Relaxed crystal structures

HfNb2O5 (Immm), relaxed in r2SCAN:
{"group": "Immm", "cell": {"a": 3.002, "b": 4.046, "c": 15.571}, "sites": [["Hf", "2a", 0, 0, 0], ["Nb", "4i", 0, 0, 0.1987], ["O", "2d", 0.5, 0, 0.5], ["O", "4j", 0.5, 0, 0.0999], ["O", "4j", 0.5, 0, 0.3034]]}

HfNb2O5 (P-1), relaxed in r2SCAN:
{"group": "P-1", "cell": {"a": 7.886, "b": 7.887, "c": 7.857, "alpha": 69.16, "beta": 87.17, "gamma": 62.68}, "sites": [["Nb", "2i", 0.2499, 0.8931, 0.1634], ["Nb", "2i", 0.0235, 0.2378, 0.8526], ["Nb", "2i", 0.8503, 0.1438, 0.1626], ["Nb", "2i", 0.3442, 0.9093, 0.4966], ["Hf", "2i", 0.7789, 0.6329, 0.5248], ["Hf", "2i", 0.3196, 0.4028, 0.8669], ["O", "2i", 0.2745, 0.1557, -0.0006], ["O", "2i", 0.2294, 0.6284, 0.3226], ["O", "2i", 0.0941, 0.0458, 0.3305], ["O", "2i", 0.4142, 0.7351, 0.0002], ["O", "2i", 0.854, 0.4138, 0.0041], ["O", "2i", 0.1834, 0.1041, 0.6554], ["O", "2i", 0.5376, 0.7432, 0.3395], ["O", "2i", 0.0645, 0.4954, 0.6666], ["O", "2i", 0.6724, 0.323, 0.3227], ["O", "2i", 0.6091, 0.8394, 0.6341]]}

HfNb2O5 (P-1), relaxed in r2SCAN:
{"group": "P-1", "cell": {"a": 6.766, "b": 6.853, "c": 10.523, "alpha": 73.64, "beta": 80.26, "gamma": 72.43}, "sites": [["Nb", "2i", 0.297, 0.8857, 0.0341], ["Nb", "2i", 0.0391, 0.2881, 0.9298], ["Nb", "2i", 0.9221, 0.0454, 0.1835], ["Nb", "2i", 0.8459, 0.6845, 0.4598], ["Hf", "2i", 0.3016, 0.273, 0.171], ["Hf", "2i", 0.2491, 0.8862, 0.4347], ["O", "2i", 0.6523, 0.8074, 0.0196], ["O", "2i", 0.2764, 0.5814, 0.1061], ["O", "2i", 0.9876, 0.3484, 0.1216], ["O", "2i", 0.6149, 0.163, 0.1572], ["O", "2i", 0.2436, 0.955, 0.2235], ["O", "2i", 0.9007, 0.7339, 0.2632], ["O", "2i", 0.2213, 0.2296, 0.3666], ["O", "2i", 0.8837, 0.0121, 0.3995], ["O", "2i", 0.5419, 0.7842, 0.4433], ["O", "2i", 0.1725, 0.6136, 0.4793]]}

HfNb2O5 (P-1), relaxed in r2SCAN:
{"group": "P-1", "cell": {"a": 6.794, "b": 6.758, "c": 21.48, "alpha": 72.68, "beta": 91.09, "gamma": 73.91}, "sites": [["Nb", "2i", 0.9683, 0.3225, 0.1727], ["Nb", "2i", 0.3544, 0.5618, 0.1388], ["Nb", "2i", 0.6829, 0.74, 0.1221], ["Nb", "2i", 0.6419, 0.1409, 0.1891], ["Nb", "2i", 0.6408, 0.4637, 0.2457], ["Nb", "2i", 0.6795, 0.4196, 0.0661], ["Nb", "2i", 0.003, 0.6408, 0.4423], ["Nb", "2i", 0.3559, 0.2551, 0.4799], ["Hf", "2i", 0.0235, 0.6855, 0.2471], ["Hf", "2i", 0.2975, 0.1988, 0.0696], ["Hf", "2i", 0.0075, 0.2725, 0.3713], ["Hf", "2i", 0.6291, 0.0988, 0.3772], ["O", "2i", 0.7034, 0.7356, 0.028], ["O", "2i", 0.3527, 0.5149, 0.0455], ["O", "2i", -0.006, 0.2952, 0.0787], ["O", "2i", 0.6296, 0.1098, 0.094], ["O", "2i", 0.3597, 0.8747, 0.1021], ["O", "2i", 0.0051, 0.6362, 0.1491], ["O", "2i", 0.3172, 0.2451, 0.1646], ["O", "2i", -0.0352, 0.0076, 0.2116], ["O", "2i", 0.6955, 0.7696, 0.2181], ["O", "2i", 0.327, 0.5857, 0.234], ["O", "2i", -0.0208, 0.3591, 0.2676], ["O", "2i", 0.6094, 0.1462, 0.281], ["O", "2i", 0.0027, 0.6083, 0.344], ["O", "2i", 0.6923, 0.3847, 0.3532], ["O", "2i", 0.3245, 0.1956, 0.3904], ["O", "2i", 0.9565, -0.019, 0.3971], ["O", "2i", 0.6755, 0.7725, 0.4272], ["O", "2i", 0.3135, 0.5494, 0.4412], ["O", "2i", 0.0344, 0.2986, 0.4658], ["O", "2i", 0.6358, 0.102, 0.4785]]}

HfNb2O5 (P-1), relaxed in r2SCAN:
{"group": "P-1", "cell": {"a": 6.822, "b": 6.779, "c": 21.22, "alpha": 73.54, "beta": 79.47, "gamma": 73.76}, "sites": [["Nb", "2i", 0.844, 0.3768, 0.1715], ["Nb", "2i", 0.2641, 0.6009, 0.1367], ["Nb", "2i", 0.597, 0.7765, 0.1205], ["Nb", "2i", 0.507, 0.2006, 0.1902], ["Nb", "2i", 0.4713, 0.5366, 0.2439], ["Nb", "2i", 0.6334, 0.4369, 0.0663], ["Nb", "2i", 0.863, 0.7648, 0.2394], ["Nb", "2i", 0.2452, 0.2181, 0.0695], ["Hf", "2i", 0.3547, 0.1874, 0.3842], ["Hf", "2i", 0.7511, 0.7887, 0.4273], ["Hf", "2i", 0.7799, 0.3724, 0.3671], ["Hf", "2i", 0.3256, 0.5989, 0.4414], ["O", "2i", 0.2027, 0.2929, 0.1635], ["O", "2i", 0.903, 0.6858, 0.1483], ["O", "2i", 0.8258, 0.0627, 0.2104], ["O", "2i", 0.2829, 0.9176, 0.0998], ["O", "2i", 0.5559, 0.8345, 0.2172], ["O", "2i", 0.5562, 0.1387, 0.0938], ["O", "2i", 0.1562, 0.6625, 0.2333], ["O", "2i", 0.9511, 0.3181, 0.0758], ["O", "2i", 0.7897, 0.447, 0.2648], ["O", "2i", 0.3202, 0.5221, 0.0447], ["O", "2i", 0.4299, 0.2296, 0.2847], ["O", "2i", 0.6857, 0.7508, 0.0234], ["O", "2i", 0.8005, 0.7049, 0.3343], ["O", "2i", 0.307, 0.2758, 0.4731], ["O", "2i", 0.4373, 0.4957, 0.3565], ["O", "2i", 0.6763, 0.4756, 0.4539], ["O", "2i", 0.0616, 0.2483, 0.379], ["O", "2i", 0.0463, 0.7289, 0.4274], ["O", "2i", 0.6869, 0.103, 0.3947], ["O", "2i", 0.4235, 0.8692, 0.4176]]}

HfNb2O5 (P-1), relaxed in r2SCAN:
{"group": "P-1", "cell": {"a": 6.72, "b": 8.116, "c": 8.048, "alpha": 93.4, "beta": 94.49, "gamma": 88.36}, "sites": [["Nb", "2i", 0.2667, 0.0791, 0.9611], ["Nb", "2i", 0.8753, 0.2016, 0.8949], ["Nb", "2i", 0.0012, 0.126, 0.2206], ["Nb", "2i", 0.4553, 0.0027, 0.341], ["Hf", "2i", 0.0927, 0.472, 0.6994], ["Hf", "2i", 0.6465, 0.6045, 0.6255], ["O", "2i", 0.5846, 0.1204, 0.9103], ["O", "2i", 0.1567, 0.28, 0.8424], ["O", "2i", 0.7998, 0.428, 0.7497], ["O", "2i", 0.3655, 0.5205, 0.6136], ["O", "2i", 0.9342, 0.6525, 0.5515], ["O", "2i", 0.5516, 0.8133, 0.4809], ["O", "2i", 0.1703, 0.9415, 0.3354], ["O", "2i", 0.7203, 0.056, 0.2674], ["O", "2i", 0.3081, 0.203, 0.1943], ["O", "2i", 0.8844, 0.3397, 0.1195]]}

HfNb2O5 (I-4m2), relaxed in r2SCAN:
{"group": "I-4m2", "cell": {"a": 4.077, "c": 111.51}, "sites": [["Nb", "4f", 0, 0.5, 0], ["Nb", "4e", 0, 0, 0.0189], ["Nb", "4f", 0, 0.5, 0.0389], ["Nb", "4f", 0, 0.5, 0.9614], ["Nb", "4e", 0, 0, 0.0568], ["Nb", "4f", 0, 0.5, 0.078], ["Nb", "4e", 0, 0, 0.5968], ["Nb", "4f", 0, 0.5, 0.8837], ["Nb", "4e", 0, 0, 0.1352], ["Hf", "4f", 0, 0.5, 0.1578], ["Hf", "4e", 0, 0, 0.6808], ["Hf", "4f", 0, 0.5, 0.7961], ["Hf", "4e", 0, 0, 0.2269], ["Hf", "2c", 0, 0.5, 0.25], ["O", "2b", 0, 0, 0.5], ["O", "4f", 0, 0.5, 0.0193], ["O", "4f", 0, 0.5, 0.981], ["O", "4e", 0, 0, 0.5375], ["O", "4f", 0, 0.5, 0.0579], ["O", "4f", 0, 0.5, 0.9431], ["O", "4e", 0, 0, 0.0763], ["O", "4e", 0, 0, 0.5777], ["O", "4f", 0, 0.5, 0.0965], ["O", "4f", 0, 0.5, 0.9029], ["O", "4e", 0, 0, 0.6161], ["O", "4e", 0, 0, 0.1166], ["O", "4f", 0, 0.5, 0.8647], ["O", "4f", 0, 0.5, 0.1385], ["O", "4e", 0, 0, 0.1539], ["O", "4e", 0, 0, 0.6619], ["O", "4f", 0, 0.5, 0.1766], ["O", "4f", 0, 0.5, 0.8151], ["O", "4e", 0, 0, 0.6998], ["O", "4e", 0, 0, 0.208], ["O", "4f", 0, 0.5, 0.7772], ["O", "4f", 0, 0.5, 0.231], ["O", "4e", 0, 0, 0.2459]]}

HfNb2O5 (P-1), relaxed in r2SCAN:
{"group": "P-1", "cell": {"a": 6.813, "b": 7.82, "c": 8.354, "alpha": 94.23, "beta": 97.4, "gamma": 88.72}, "sites": [["Nb", "2i", 0.2611, 0.0855, 0.9679], ["Nb", "2i", 0.8767, 0.2081, 0.9025], ["Nb", "2i", 0.0158, 0.1231, 0.2177], ["Hf", "2i", 0.4719, -0.006, 0.3174], ["Hf", "2i", 0.0897, 0.4717, 0.6912], ["Nb", "2i", 0.64, 0.5932, 0.5938], ["O", "2i", 0.5824, 0.1227, 0.9148], ["O", "2i", 0.148, 0.29, 0.8504], ["O", "2i", 0.7841, 0.4316, 0.722], ["O", "2i", 0.3627, 0.5283, 0.6351], ["O", "2i", 0.9343, 0.661, 0.5518], ["O", "2i", 0.547, 0.8244, 0.4902], ["O", "2i", 0.1769, 0.9279, 0.3211], ["O", "2i", 0.7427, 0.0472, 0.257], ["O", "2i", 0.3168, 0.2067, 0.2043], ["O", "2i", 0.8941, 0.3464, 0.1229]]}

HfNb2O5 (P-1), relaxed in r2SCAN:
{"group": "P-1", "cell": {"a": 6.656, "b": 8.162, "c": 9.684, "alpha": 98.04, "beta": 72.03, "gamma": 115.19}, "sites": [["Nb", "2i", 0.0307, 0.1135, 0.8131], ["Nb", "2i", 0.0665, 0.2266, 0.0976], ["Nb", "2i", 0.3388, 0.0375, 0.9333], ["Nb", "2i", 0.5181, 0.4447, 0.86], ["Hf", "2i", 0.1065, 0.3446, 0.434], ["Hf", "2i", 0.2153, 0.5468, 0.7213], ["O", "2i", 0.0999, 0.2839, 0.6245], ["O", "2i", 0.148, 0.4845, 0.2201], ["O", "2i", 0.2648, 0.7897, 0.8271], ["O", "2i", 0.4301, 0.2909, 0.039], ["O", "2i", 0.5446, 0.5724, 0.6751], ["O", "2i", 0.6001, 0.8036, 0.2362], ["O", "2i", 0.6972, 0.0763, 0.8775], ["O", "2i", 0.8099, 0.3896, 0.4656], ["O", "2i", 0.838, 0.6127, 0.0977], ["O", "2i", 0.9764, 0.8744, 0.7018]]}

HfNb2O5 (P21/c), relaxed in r2SCAN:
{"group": "P2_1/c", "cell": {"a": 26.59, "b": 5.234, "c": 5.172, "beta": 93.17}, "sites": [["Hf", "4e", 0.0524, 0.0417, 0.181], ["Hf", "4e", 0.1369, 0.5449, 0.2219], ["Nb", "4e", 0.2413, 0.0358, 0.0873], ["Nb", "4e", 0.2934, 0.0421, 0.6715], ["Nb", "4e", 0.3952, 0.5418, 0.704], ["Nb", "4e", 0.4477, 0.5405, 0.1521], ["O", "4e", 0.0151, 0.1474, 0.819], ["O", "4e", 0.0839, 0.7404, 0.939], ["O", "4e", 0.1052, 0.2373, 0.4616], ["O", "4e", 0.1706, 0.6297, 0.596], ["O", "4e", 0.209, 0.121, 0.7079], ["O", "4e", 0.2668, 0.7007, 0.8819], ["O", "4e", 0.3241, 0.1083, 0.0561], ["O", "4e", 0.3649, 0.6077, 0.071], ["O", "4e", 0.4229, 0.1999, 0.9304], ["O", "4e", 0.4778, 0.6149, 0.7911]]}

Nb2O3 (Pbcn), relaxed in r2SCAN:
{"group": "Pbcn", "cell": {"a": 8.22, "b": 5.23, "c": 5.133}, "sites": [["Nb", "8d", 0.0853, 0.2082, 0.0317], ["O", "4c", 0, 0.5496, 0.25], ["O", "8d", 0.1826, 0.1429, 0.4072]]}
